Relaxed crystal structures

BeO (Fm-3m), relaxed in r2SCAN0:
{"group": "Fm-3m", "cell": {"a": 3.595}, "sites": [["Be", "4a", 0, 0, 0], ["O", "4b", 0.5, 0.5, 0.5]]}

NaF (Fm-3m), relaxed in r2SCAN0:
{"group": "Fm-3m", "cell": {"a": 4.565}, "sites": [["Na", "4a", 0, 0, 0], ["F", "4b", 0.5, 0.5, 0.5]]}
